Relaxed structures from a DFT study of NiCp2 adsorbed on bare TiN(100)

They can include metastable forms and reference structures, such as a clean host or a free molecule. Learned potentials proposed many of the starting structures, and made any amorphous part.

A slab (C10H10N52NiTi52), relaxed in r2SCAN+rVV10 with the first 52 atoms held:
125
Lattice="10.77 0 0 0 10.77 0 0 0 27" pbc="T T F"
N 0 0 5
Ti 2.071 0.414 5
N 4.142 0.828 5
Ti 6.213 1.243 5
N 8.285 1.657 5
Ti 10.356 2.071 5
N 1.657 2.485 5
Ti 3.728 2.9 5
N 5.799 3.314 5
Ti 7.87 3.728 5
N 9.941 4.142 5
Ti 1.243 4.557 5
N 3.314 4.971 5
Ti 5.385 5.385 5
N 7.456 5.799 5
Ti 9.527 6.213 5
N 0.828 6.628 5
Ti 2.9 7.042 5
N 4.971 7.456 5
Ti 7.042 7.87 5
N 9.113 8.285 5
Ti 0.414 8.699 5
N 2.485 9.113 5
Ti 4.557 9.527 5
N 6.628 9.941 5
Ti 8.699 10.356 5
Ti 0 0 7.112
N 2.071 0.414 7.112
Ti 4.142 0.828 7.112
N 6.213 1.243 7.112
Ti 8.285 1.657 7.112
N 10.356 2.071 7.112
Ti 1.657 2.485 7.112
N 3.728 2.9 7.112
Ti 5.799 3.314 7.112
N 7.87 3.728 7.112
Ti 9.941 4.142 7.112
N 1.243 4.557 7.112
Ti 3.314 4.971 7.112
N 5.385 5.385 7.112
Ti 7.456 5.799 7.112
N 9.527 6.213 7.112
Ti 0.828 6.628 7.112
N 2.9 7.042 7.112
Ti 4.971 7.456 7.112
N 7.042 7.87 7.112
Ti 9.113 8.285 7.112
N 0.414 8.699 7.112
Ti 2.485 9.113 7.112
N 4.557 9.527 7.112
Ti 6.628 9.941 7.112
N 8.699 10.356 7.112
Ti 2.064 0.406 9.222
N 4.142 0.829 9.232
Ti 6.215 1.248 9.214
N 8.285 1.658 9.232
Ti 10.35 2.087 9.223
N 1.653 2.489 9.236
Ti 3.725 2.904 9.214
N 5.8 3.315 9.23
Ti 7.878 3.747 9.212
Ti 1.224 4.558 9.221
N 3.311 4.974 9.24
Ti 5.403 5.386 9.229
Ti 9.52 6.205 9.232
Ti 2.895 7.045 9.231
N 4.974 7.454 9.241
Ti 7.046 7.851 9.224
Ti 0.415 8.695 9.244
Ti 4.559 9.526 9.216
N 6.632 9.937 9.238
Ti 8.71 10.347 9.223
N 10.768 0.003 9.255
N 9.94 4.144 9.257
N 7.457 5.799 9.258
N 0.827 6.627 9.271
N 9.114 8.28 9.27
N 2.487 9.112 9.255
Ti 4.145 0.84 11.217
Ti 8.277 1.648 11.216
Ti 1.659 2.499 11.222
Ti 5.792 3.312 11.216
Ti 3.314 4.975 11.228
Ti 4.981 7.446 11.234
Ti 6.625 9.944 11.226
Ti 10.761 0.049 11.279
N 2.087 0.438 11.322
N 7.846 3.696 11.259
Ti 9.927 4.141 11.35
N 9.522 6.206 11.294
Ti 0.821 6.594 11.298
Ti 9.086 8.274 11.299
N 0.412 8.693 11.269
Ti 2.539 9.118 11.279
N 6.214 1.246 11.378
N 10.352 2.065 11.387
N 3.726 2.899 11.374
N 1.248 4.559 11.377
N 5.378 5.374 11.381
Ti 7.467 5.788 11.353
N 2.913 7.037 11.369
N 7.04 7.872 11.378
N 4.56 9.533 11.385
N 8.689 10.36 11.364
Ni 0.549 8.9 13.066
H 7.616 3.421 13.83
C 8.23 4.311 13.868
C 9.641 4.334 13.92
C 7.75 5.636 13.928
H 3.082 10.143 13.918
H 0.85 0.903 13.971
H 10.272 3.465 14.067
C 10.026 5.691 14.145
H 6.714 5.918 14.071
C 8.883 6.479 14.149
C 2.094 9.82 14.216
C 0.915 10.63 14.248
H 0.275 6.035 14.26
H 8.842 7.554 14.265
C 1.763 8.549 14.771
C 10.637 9.853 14.823
H 2.445 7.723 14.908
H 9.629 10.191 15.01
C 0.395 8.575 15.152
H 10.624 7.77 15.62

A slab (C10H10N52NiTi52, net moment 1.7 μB), relaxed in r2SCAN+rVV10 with the first 52 atoms held:
125
Lattice="10.77 0 0 0 10.77 0 0 0 27" pbc="T T F"
N 0 0 5
Ti 2.071 0.414 5
N 4.142 0.828 5
Ti 6.213 1.243 5
N 8.285 1.657 5
Ti 10.356 2.071 5
N 1.657 2.485 5
Ti 3.728 2.9 5
N 5.799 3.314 5
Ti 7.87 3.728 5
N 9.941 4.142 5
Ti 1.243 4.557 5
N 3.314 4.971 5
Ti 5.385 5.385 5
N 7.456 5.799 5
Ti 9.527 6.213 5
N 0.828 6.628 5
Ti 2.9 7.042 5
N 4.971 7.456 5
Ti 7.042 7.87 5
N 9.113 8.285 5
Ti 0.414 8.699 5
N 2.485 9.113 5
Ti 4.557 9.527 5
N 6.628 9.941 5
Ti 8.699 10.356 5
Ti 0 0 7.112
N 2.071 0.414 7.112
Ti 4.142 0.828 7.112
N 6.213 1.243 7.112
Ti 8.285 1.657 7.112
N 10.356 2.071 7.112
Ti 1.657 2.485 7.112
N 3.728 2.9 7.112
Ti 5.799 3.314 7.112
N 7.87 3.728 7.112
Ti 9.941 4.142 7.112
N 1.243 4.557 7.112
Ti 3.314 4.971 7.112
N 5.385 5.385 7.112
Ti 7.456 5.799 7.112
N 9.527 6.213 7.112
Ti 0.828 6.628 7.112
N 2.9 7.042 7.112
Ti 4.971 7.456 7.112
N 7.042 7.87 7.112
Ti 9.113 8.285 7.112
N 0.414 8.699 7.112
Ti 2.485 9.113 7.112
N 4.557 9.527 7.112
Ti 6.628 9.941 7.112
N 8.699 10.356 7.112
Ti 2.073 0.413 9.222
N 4.144 0.828 9.241
Ti 6.215 1.241 9.224
N 8.285 1.656 9.24
Ti 10.355 2.069 9.221
N 1.657 2.485 9.239
Ti 3.73 2.901 9.222
N 5.8 3.314 9.241
Ti 7.869 3.731 9.223
N 9.941 4.143 9.24
Ti 1.242 4.558 9.221
N 3.314 4.972 9.24
Ti 5.388 5.388 9.227
N 7.456 5.799 9.241
Ti 9.524 6.218 9.228
N 0.827 6.628 9.24
Ti 2.9 7.043 9.221
N 4.971 7.456 9.24
Ti 7.045 7.871 9.21
N 9.113 8.285 9.243
Ti 0.41 8.697 9.226
N 2.486 9.113 9.241
Ti 4.561 9.527 9.227
N 6.628 9.942 9.241
Ti 8.697 10.35 9.228
N 0 10.769 9.241
Ti 4.146 0.829 11.232
Ti 8.284 1.657 11.229
Ti 1.657 2.485 11.23
Ti 5.802 3.316 11.232
Ti 9.94 4.142 11.229
Ti 3.314 4.973 11.23
Ti 7.455 5.809 11.246
Ti 0.827 6.629 11.231
Ti 4.978 7.458 11.239
Ti 2.487 9.111 11.231
Ti 6.63 9.932 11.245
Ti 0 10.768 11.231
N 7.037 7.87 11.294
Ti 9.101 8.283 11.257
N 2.072 0.415 11.384
N 6.214 1.244 11.39
N 10.357 2.071 11.384
N 3.728 2.9 11.385
N 7.872 3.727 11.39
N 1.243 4.556 11.384
N 5.383 5.383 11.38
N 9.533 6.209 11.371
N 2.898 7.041 11.387
N 0.416 8.699 11.392
N 4.554 9.529 11.38
N 8.702 10.362 11.372
H 9.476 8.271 14.041
H 8.263 5.871 14.146
C 7.764 6.83 14.131
C 8.407 8.1 14.053
C 7.4 9.104 14.141
H 7.573 10.171 14.156
H 5.609 6.283 14.337
C 6.364 7.05 14.252
C 6.139 8.456 14.257
H 5.181 8.947 14.344
Ni 7.335 7.925 15.988
H 9.748 8.103 17.578
H 8.325 5.824 17.724
C 8.676 8.029 17.677
C 7.765 9.119 17.739
H 8.025 10.165 17.695
C 7.924 6.825 17.754
H 5.726 6.479 17.939
C 6.55 7.171 17.87
C 6.452 8.588 17.86
H 5.54 9.162 17.921

A slab (C10H10N52NiTi52), relaxed in r2SCAN+rVV10 with the first 52 atoms held:
125
Lattice="10.77 0 0 0 10.77 0 0 0 27" pbc="T T F"
N 0 0 5
Ti 2.071 0.414 5
N 4.142 0.828 5
Ti 6.213 1.243 5
N 8.285 1.657 5
Ti 10.356 2.071 5
N 1.657 2.485 5
Ti 3.728 2.9 5
N 5.799 3.314 5
Ti 7.87 3.728 5
N 9.941 4.142 5
Ti 1.243 4.557 5
N 3.314 4.971 5
Ti 5.385 5.385 5
N 7.456 5.799 5
Ti 9.527 6.213 5
N 0.828 6.628 5
Ti 2.9 7.042 5
N 4.971 7.456 5
Ti 7.042 7.87 5
N 9.113 8.285 5
Ti 0.414 8.699 5
N 2.485 9.113 5
Ti 4.557 9.527 5
N 6.628 9.941 5
Ti 8.699 10.356 5
Ti 0 0 7.112
N 2.071 0.414 7.112
Ti 4.142 0.828 7.112
N 6.213 1.243 7.112
Ti 8.285 1.657 7.112
N 10.356 2.071 7.112
Ti 1.657 2.485 7.112
N 3.728 2.9 7.112
Ti 5.799 3.314 7.112
N 7.87 3.728 7.112
Ti 9.941 4.142 7.112
N 1.243 4.557 7.112
Ti 3.314 4.971 7.112
N 5.385 5.385 7.112
Ti 7.456 5.799 7.112
N 9.527 6.213 7.112
Ti 0.828 6.628 7.112
N 2.9 7.042 7.112
Ti 4.971 7.456 7.112
N 7.042 7.87 7.112
Ti 9.113 8.285 7.112
N 0.414 8.699 7.112
Ti 2.485 9.113 7.112
N 4.557 9.527 7.112
Ti 6.628 9.941 7.112
N 8.699 10.356 7.112
Ti 2.071 0.411 9.245
Ti 6.216 1.241 9.215
N 8.289 1.652 9.238
Ti 10.367 2.062 9.225
Ti 3.721 2.892 9.221
N 5.799 3.315 9.232
Ti 7.872 3.733 9.215
N 9.942 4.143 9.232
Ti 1.237 4.573 9.223
N 3.311 4.975 9.236
Ti 5.382 5.39 9.214
N 7.457 5.801 9.23
Ti 9.535 6.233 9.212
Ti 2.881 7.044 9.22
N 4.969 7.459 9.24
Ti 7.06 7.872 9.229
Ti 0.407 8.691 9.232
Ti 4.552 9.53 9.23
N 6.63 9.94 9.242
Ti 8.703 10.336 9.225
N 4.144 0.828 9.256
N 1.655 2.489 9.254
N 0.827 6.629 9.256
N 9.114 8.285 9.258
N 2.483 9.113 9.271
N 0 10.766 9.27
Ti 8.282 1.659 11.226
Ti 5.801 3.324 11.218
Ti 9.933 4.134 11.216
Ti 3.317 4.985 11.222
Ti 7.448 5.797 11.216
Ti 4.971 7.46 11.228
Ti 6.639 9.932 11.234
N 2.069 0.409 11.269
Ti 4.192 0.831 11.28
Ti 1.648 2.54 11.279
N 3.743 2.924 11.322
N 9.502 6.182 11.259
Ti 0.816 6.625 11.348
N 0.41 8.692 11.294
Ti 2.478 9.081 11.3
Ti 10.742 10.76 11.297
N 6.215 1.248 11.387
N 10.346 2.076 11.365
N 7.871 3.731 11.378
N 1.238 4.553 11.385
N 5.383 5.384 11.374
N 2.906 7.045 11.376
N 7.035 7.86 11.381
Ti 9.125 8.272 11.354
N 4.57 9.522 11.369
N 8.697 10.358 11.38
Ni 2.202 0.622 13.066
H 9.345 5.863 13.831
H 2.24 3.452 13.907
C 0.572 6.831 13.93
C 9.934 6.769 13.868
C 9.418 8.083 13.918
H 4.573 2.08 13.974
H 1.227 5.979 14.077
C 0.921 8.199 14.149
H 8.374 8.336 14.064
C 10.527 8.956 14.144
C 2.367 2.42 14.206
C 3.602 1.699 14.254
H 1.93 8.57 14.267
H 10.456 10.029 14.257
C 3.342 0.423 14.835
C 1.354 1.581 14.759
H 0.316 1.848 14.888
H 4.075 10.426 15.03
C 1.958 0.358 15.153
H 1.456 10.298 15.622

A slab (C10H10N52NiTi52, net moment 1.6 μB), relaxed in rev-vdW-DF2 with the first 52 atoms held:
125
Lattice="10.7851 0 0 0 10.7851 0 0 0 27.0378" pbc="T T F"
N 0 0 5.007
Ti 2.074 0.415 5.007
N 4.148 0.829 5.007
Ti 6.222 1.245 5.007
N 8.297 1.659 5.007
Ti 10.37 2.074 5.007
N 1.659 2.489 5.007
Ti 3.733 2.904 5.007
N 5.807 3.319 5.007
Ti 7.881 3.733 5.007
N 9.955 4.148 5.007
Ti 1.245 4.563 5.007
N 3.319 4.978 5.007
Ti 5.393 5.393 5.007
N 7.466 5.807 5.007
Ti 9.54 6.222 5.007
N 0.829 6.637 5.007
Ti 2.904 7.052 5.007
N 4.978 7.466 5.007
Ti 7.052 7.881 5.007
N 9.126 8.297 5.007
Ti 0.415 8.711 5.007
N 2.489 9.126 5.007
Ti 4.563 9.54 5.007
N 6.637 9.955 5.007
Ti 8.711 10.37 5.007
Ti 0 0 7.122
N 2.074 0.415 7.122
Ti 4.148 0.829 7.122
N 6.222 1.245 7.122
Ti 8.297 1.659 7.122
N 10.37 2.074 7.122
Ti 1.659 2.489 7.122
N 3.733 2.904 7.122
Ti 5.807 3.319 7.122
N 7.881 3.733 7.122
Ti 9.955 4.148 7.122
N 1.245 4.563 7.122
Ti 3.319 4.978 7.122
N 5.393 5.393 7.122
Ti 7.466 5.807 7.122
N 9.54 6.222 7.122
Ti 0.829 6.637 7.122
N 2.904 7.052 7.122
Ti 4.978 7.466 7.122
N 7.052 7.881 7.122
Ti 9.126 8.297 7.122
N 0.415 8.711 7.122
Ti 2.489 9.126 7.122
N 4.563 9.54 7.122
Ti 6.637 9.955 7.122
N 8.711 10.37 7.122
Ti 2.075 0.413 9.231
Ti 6.223 1.244 9.23
Ti 10.369 2.072 9.23
Ti 3.735 2.904 9.23
Ti 7.88 3.74 9.235
Ti 1.243 4.563 9.229
Ti 5.398 5.396 9.237
Ti 9.534 6.225 9.237
Ti 2.906 7.053 9.23
Ti 7.054 7.878 9.221
Ti 0.411 8.709 9.234
Ti 4.566 9.539 9.236
Ti 8.71 10.364 9.236
N 4.149 0.829 9.254
N 8.296 1.659 9.254
N 1.659 2.488 9.253
N 5.808 3.32 9.254
N 9.954 4.148 9.253
N 3.319 4.979 9.253
N 7.467 5.808 9.256
N 0.829 6.637 9.253
N 4.978 7.466 9.254
N 9.126 8.296 9.256
N 2.489 9.125 9.254
N 6.637 9.955 9.253
N 0 10.783 9.255
Ti 4.151 0.83 11.245
Ti 8.295 1.658 11.245
Ti 1.659 2.488 11.245
Ti 5.809 3.32 11.246
Ti 9.955 4.147 11.244
Ti 3.318 4.979 11.243
Ti 0.829 6.637 11.244
Ti 2.49 9.123 11.246
Ti -0.001 10.782 11.247
Ti 7.465 5.82 11.278
Ti 4.986 7.468 11.258
N 7.046 7.887 11.305
Ti 9.115 8.293 11.27
Ti 6.638 9.948 11.254
N 2.074 0.414 11.398
N 6.222 1.246 11.401
N 10.371 2.073 11.397
N 3.733 2.903 11.398
N 7.883 3.732 11.405
N 1.244 4.561 11.397
N 5.388 5.387 11.385
N 9.55 6.217 11.38
N 2.903 7.05 11.402
N 0.416 8.71 11.404
N 4.56 9.543 11.393
N 8.712 10.374 11.392
H 7.949 5.561 14.033
C 7.566 6.582 14.017
C 8.36 7.773 14.064
H 9.45 7.811 14.086
H 5.347 6.284 14.193
C 6.195 6.965 14.155
C 7.479 8.886 14.218
C 6.138 8.388 14.266
H 7.78 9.93 14.293
H 5.235 8.988 14.363
Ni 7.191 7.662 15.983
H 8.48 5.619 17.579
H 5.784 5.798 17.736
C 7.904 6.536 17.673
C 8.438 7.86 17.737
H 9.491 8.127 17.698
C 6.483 6.631 17.759
C 6.139 8.011 17.879
C 7.345 8.769 17.866
H 7.42 9.852 17.932
H 5.132 8.413 17.955

A slab (C10H10N52NiTi52, net moment 1.4 μB), relaxed in vdW-DF2 with the first 52 atoms held:
125
Lattice="11.0371 0 0 0 11.0371 0 0 0 27.6696" pbc="T T F"
N 0 0 5.124
Ti 2.122 0.424 5.124
N 4.245 0.849 5.124
Ti 6.367 1.274 5.124
N 8.491 1.698 5.124
Ti 10.613 2.122 5.124
N 1.698 2.547 5.124
Ti 3.821 2.972 5.124
N 5.943 3.396 5.124
Ti 8.065 3.821 5.124
N 10.188 4.245 5.124
Ti 1.274 4.67 5.124
N 3.396 5.094 5.124
Ti 5.519 5.519 5.124
N 7.641 5.943 5.124
Ti 9.763 6.367 5.124
N 0.849 6.792 5.124
Ti 2.972 7.217 5.124
N 5.094 7.641 5.124
Ti 7.217 8.065 5.124
N 9.339 8.491 5.124
Ti 0.424 8.915 5.124
N 2.547 9.339 5.124
Ti 4.67 9.763 5.124
N 6.792 10.188 5.124
Ti 8.915 10.613 5.124
Ti 0 0 7.288
N 2.122 0.424 7.288
Ti 4.245 0.849 7.288
N 6.367 1.274 7.288
Ti 8.491 1.698 7.288
N 10.613 2.122 7.288
Ti 1.698 2.547 7.288
N 3.821 2.972 7.288
Ti 5.943 3.396 7.288
N 8.065 3.821 7.288
Ti 10.188 4.245 7.288
N 1.274 4.67 7.288
Ti 3.396 5.094 7.288
N 5.519 5.519 7.288
Ti 7.641 5.943 7.288
N 9.763 6.367 7.288
Ti 0.849 6.792 7.288
N 2.972 7.217 7.288
Ti 5.094 7.641 7.288
N 7.217 8.065 7.288
Ti 9.339 8.491 7.288
N 0.424 8.915 7.288
Ti 2.547 9.339 7.288
N 4.67 9.763 7.288
Ti 6.792 10.188 7.288
N 8.915 10.613 7.288
Ti 2.125 0.422 9.449
Ti 10.613 2.118 9.446
Ti 3.823 2.972 9.45
Ti 8.064 3.828 9.449
Ti 1.273 4.67 9.448
Ti 2.969 7.218 9.445
Ti 7.23 8.067 9.447
N 4.247 0.849 9.481
Ti 6.369 1.272 9.451
N 8.491 1.697 9.48
N 1.698 2.546 9.479
N 5.945 3.397 9.482
N 10.187 4.247 9.479
N 3.397 5.095 9.48
Ti 5.523 5.521 9.454
N 7.641 5.944 9.48
Ti 9.757 6.383 9.46
N 0.847 6.793 9.482
N 5.094 7.642 9.477
N 9.338 8.49 9.488
Ti 0.407 8.912 9.458
N 2.545 9.338 9.482
Ti 4.677 9.764 9.453
N 6.793 10.189 9.48
Ti 8.914 10.595 9.46
N 0 11.035 9.482
Ti 4.248 0.848 11.517
Ti 8.491 1.7 11.512
Ti 1.698 2.547 11.515
Ti 5.947 3.397 11.518
Ti 10.188 4.243 11.511
Ti 3.397 5.097 11.515
Ti 7.64 5.951 11.533
Ti 0.849 6.793 11.516
Ti 5.096 7.642 11.512
Ti 2.549 9.337 11.516
Ti 6.794 10.182 11.53
Ti 0.001 11.035 11.517
N 9.774 6.357 11.629
N 7.202 8.064 11.573
Ti 9.321 8.486 11.598
N 8.918 10.626 11.631
N 2.124 0.425 11.651
N 6.369 1.276 11.655
N 10.615 2.123 11.65
N 3.821 2.972 11.651
N 8.068 3.82 11.656
N 1.275 4.668 11.65
N 5.516 5.519 11.65
N 2.97 7.216 11.651
N 0.428 8.916 11.659
N 4.668 9.763 11.651
C 8.879 8.357 14.309
H 9.944 8.539 14.357
H 8.771 6.128 14.513
C 8.259 7.08 14.5
C 7.87 9.351 14.524
H 8.033 10.419 14.537
C 6.866 7.275 14.743
H 6.115 6.5 14.797
C 6.619 8.699 14.751
H 5.651 9.177 14.8
Ni 7.403 8.129 16.651
H 8.916 6.525 18.537
C 8.134 7.268 18.522
C 8.319 8.688 18.513
H 9.263 9.208 18.534
C 7.017 9.294 18.533
H 6.816 10.353 18.535
H 6.264 6.031 18.572
C 6.723 7.007 18.567
C 6.04 8.253 18.587
H 4.971 8.39 18.596

A slab (C10H10N52NiTi52), relaxed in rev-vdW-DF2 with the first 52 atoms held:
125
Lattice="10.7851 0 0 0 10.7851 0 0 0 27.0378" pbc="T T F"
N 0 0 5.007
Ti 2.074 0.415 5.007
N 4.148 0.829 5.007
Ti 6.222 1.245 5.007
N 8.297 1.659 5.007
Ti 10.37 2.074 5.007
N 1.659 2.489 5.007
Ti 3.733 2.904 5.007
N 5.807 3.319 5.007
Ti 7.881 3.733 5.007
N 9.955 4.148 5.007
Ti 1.245 4.563 5.007
N 3.319 4.978 5.007
Ti 5.393 5.393 5.007
N 7.466 5.807 5.007
Ti 9.54 6.222 5.007
N 0.829 6.637 5.007
Ti 2.904 7.052 5.007
N 4.978 7.466 5.007
Ti 7.052 7.881 5.007
N 9.126 8.297 5.007
Ti 0.415 8.711 5.007
N 2.489 9.126 5.007
Ti 4.563 9.54 5.007
N 6.637 9.955 5.007
Ti 8.711 10.37 5.007
Ti 0 0 7.122
N 2.074 0.415 7.122
Ti 4.148 0.829 7.122
N 6.222 1.245 7.122
Ti 8.297 1.659 7.122
N 10.37 2.074 7.122
Ti 1.659 2.489 7.122
N 3.733 2.904 7.122
Ti 5.807 3.319 7.122
N 7.881 3.733 7.122
Ti 9.955 4.148 7.122
N 1.245 4.563 7.122
Ti 3.319 4.978 7.122
N 5.393 5.393 7.122
Ti 7.466 5.807 7.122
N 9.54 6.222 7.122
Ti 0.829 6.637 7.122
N 2.904 7.052 7.122
Ti 4.978 7.466 7.122
N 7.052 7.881 7.122
Ti 9.126 8.297 7.122
N 0.415 8.711 7.122
Ti 2.489 9.126 7.122
N 4.563 9.54 7.122
Ti 6.637 9.955 7.122
N 8.711 10.37 7.122
Ti 2.068 0.406 9.23
N 4.148 0.83 9.245
Ti 6.224 1.248 9.222
N 8.296 1.66 9.245
Ti 10.364 2.09 9.231
N 1.657 2.492 9.248
Ti 3.731 2.908 9.221
N 5.808 3.32 9.243
Ti 7.889 3.753 9.223
Ti 1.226 4.565 9.23
Ti 5.411 5.395 9.237
Ti 9.533 6.215 9.242
Ti 2.899 7.056 9.24
Ti 7.057 7.861 9.235
Ti 4.564 9.539 9.225
Ti 8.722 10.361 9.233
N 10.784 0.003 9.265
N 9.953 4.15 9.266
N 3.316 4.981 9.253
N 7.468 5.807 9.268
N 0.827 6.637 9.282
N 4.98 7.465 9.255
N 9.127 8.292 9.282
Ti 0.415 8.708 9.26
N 2.49 9.125 9.267
N 6.641 9.951 9.252
Ti 4.151 0.84 11.231
Ti 8.287 1.651 11.23
Ti 1.664 2.502 11.234
Ti 5.8 3.316 11.23
Ti 3.319 4.981 11.242
Ti 4.988 7.456 11.248
Ti 6.634 9.958 11.24
Ti 10.776 0.053 11.288
N 2.091 0.44 11.337
N 7.856 3.701 11.282
N 9.536 6.214 11.313
Ti 0.823 6.603 11.309
Ti 9.097 8.287 11.31
N 0.412 8.705 11.295
Ti 2.542 9.132 11.291
N 6.223 1.248 11.392
N 10.367 2.069 11.402
N 3.731 2.903 11.388
Ti 9.943 4.144 11.354
N 1.251 4.564 11.389
N 5.386 5.382 11.396
Ti 7.479 5.794 11.362
N 2.916 7.048 11.387
N 7.05 7.883 11.395
N 4.566 9.546 11.4
N 8.701 10.376 11.379
Ni 0.555 8.958 13.099
H 7.764 3.37 13.852
C 8.34 4.293 13.88
C 9.75 4.382 13.949
C 7.796 5.604 13.923
H 0.96 0.963 13.975
H 3.129 10.106 13.995
H 10.426 3.538 14.099
H 6.741 5.837 14.079
C 10.075 5.762 14.164
C 8.891 6.5 14.152
H 0.298 6.152 14.291
H 8.799 7.579 14.27
C 2.114 9.836 14.283
C 0.971 10.703 14.279
C 10.657 9.985 14.844
C 1.711 8.588 14.856
H 2.356 7.728 15.024
H 9.655 10.377 15.003
C 0.334 8.685 15.209
H 10.528 7.909 15.684

A slab (C10H10N52NiTi52), relaxed in vdW-DF2 with the first 52 atoms held:
125
Lattice="11.0371 0 0 0 11.0371 0 0 0 27.6696" pbc="T T F"
N 0 0 5.124
Ti 2.122 0.424 5.124
N 4.245 0.849 5.124
Ti 6.367 1.274 5.124
N 8.491 1.698 5.124
Ti 10.613 2.122 5.124
N 1.698 2.547 5.124
Ti 3.821 2.972 5.124
N 5.943 3.396 5.124
Ti 8.065 3.821 5.124
N 10.188 4.245 5.124
Ti 1.274 4.67 5.124
N 3.396 5.094 5.124
Ti 5.519 5.519 5.124
N 7.641 5.943 5.124
Ti 9.763 6.367 5.124
N 0.849 6.792 5.124
Ti 2.972 7.217 5.124
N 5.094 7.641 5.124
Ti 7.217 8.065 5.124
N 9.339 8.491 5.124
Ti 0.424 8.915 5.124
N 2.547 9.339 5.124
Ti 4.67 9.763 5.124
N 6.792 10.188 5.124
Ti 8.915 10.613 5.124
Ti 0 0 7.288
N 2.122 0.424 7.288
Ti 4.245 0.849 7.288
N 6.367 1.274 7.288
Ti 8.491 1.698 7.288
N 10.613 2.122 7.288
Ti 1.698 2.547 7.288
N 3.821 2.972 7.288
Ti 5.943 3.396 7.288
N 8.065 3.821 7.288
Ti 10.188 4.245 7.288
N 1.274 4.67 7.288
Ti 3.396 5.094 7.288
N 5.519 5.519 7.288
Ti 7.641 5.943 7.288
N 9.763 6.367 7.288
Ti 0.849 6.792 7.288
N 2.972 7.217 7.288
Ti 5.094 7.641 7.288
N 7.217 8.065 7.288
Ti 9.339 8.491 7.288
N 0.424 8.915 7.288
Ti 2.547 9.339 7.288
N 4.67 9.763 7.288
Ti 6.792 10.188 7.288
N 8.915 10.613 7.288
Ti 6.369 1.28 9.435
Ti 10.607 2.141 9.449
Ti 3.818 2.977 9.434
Ti 8.076 3.848 9.45
Ti 1.249 4.676 9.448
Ti 4.668 9.763 9.436
N 11.035 0.003 9.491
Ti 2.112 0.407 9.453
N 4.245 0.85 9.471
N 8.49 1.699 9.471
N 1.696 2.553 9.474
N 5.943 3.398 9.468
N 10.187 4.246 9.49
N 3.395 5.098 9.48
Ti 5.545 5.52 9.453
N 7.643 5.943 9.49
Ti 9.753 6.356 9.47
N 0.846 6.793 9.505
Ti 2.964 7.225 9.455
N 5.098 7.638 9.481
Ti 7.225 8.038 9.455
N 9.339 8.486 9.498
Ti 0.429 8.913 9.508
N 2.547 9.336 9.496
N 6.795 10.184 9.48
Ti 8.932 10.603 9.453
Ti 4.244 0.864 11.499
Ti 8.472 1.686 11.497
Ti 1.711 2.571 11.501
Ti 5.933 3.393 11.497
N 8.04 3.787 11.545
Ti 3.4 5.101 11.508
Ti 5.116 7.627 11.516
Ti 6.784 10.194 11.508
Ti 11.029 0.074 11.565
N 2.145 0.463 11.585
N 6.367 1.276 11.646
N 3.821 2.972 11.64
Ti 10.181 4.234 11.628
N 1.283 4.673 11.649
Ti 7.656 5.926 11.65
N 9.76 6.359 11.572
Ti 0.843 6.749 11.57
N 2.991 7.21 11.633
Ti 9.288 8.482 11.551
N 0.403 8.898 11.598
Ti 2.615 9.33 11.584
N 8.903 10.618 11.637
N 10.61 2.118 11.659
N 5.514 5.507 11.651
N 7.211 8.067 11.655
N 4.666 9.767 11.657
Ni 0.737 9.274 13.419
H 8.026 3.503 14.212
C 8.579 4.429 14.258
C 8.007 5.736 14.284
H 0.469 1.093 14.42
C 9.987 4.545 14.362
H 6.956 5.946 14.44
H 10.673 3.722 14.516
C 9.086 6.655 14.547
C 10.284 5.936 14.586
H 2.844 10.842 14.611
C 0.616 0.071 14.739
H 0.235 6.341 14.746
H 8.97 7.721 14.679
C 1.877 10.427 14.846
C 10.643 10.239 15.259
H 9.589 10.467 15.325
C 1.63 9.137 15.426
H 2.379 8.404 15.681
C 0.229 9.035 15.684
H 10.769 8.19 16.129
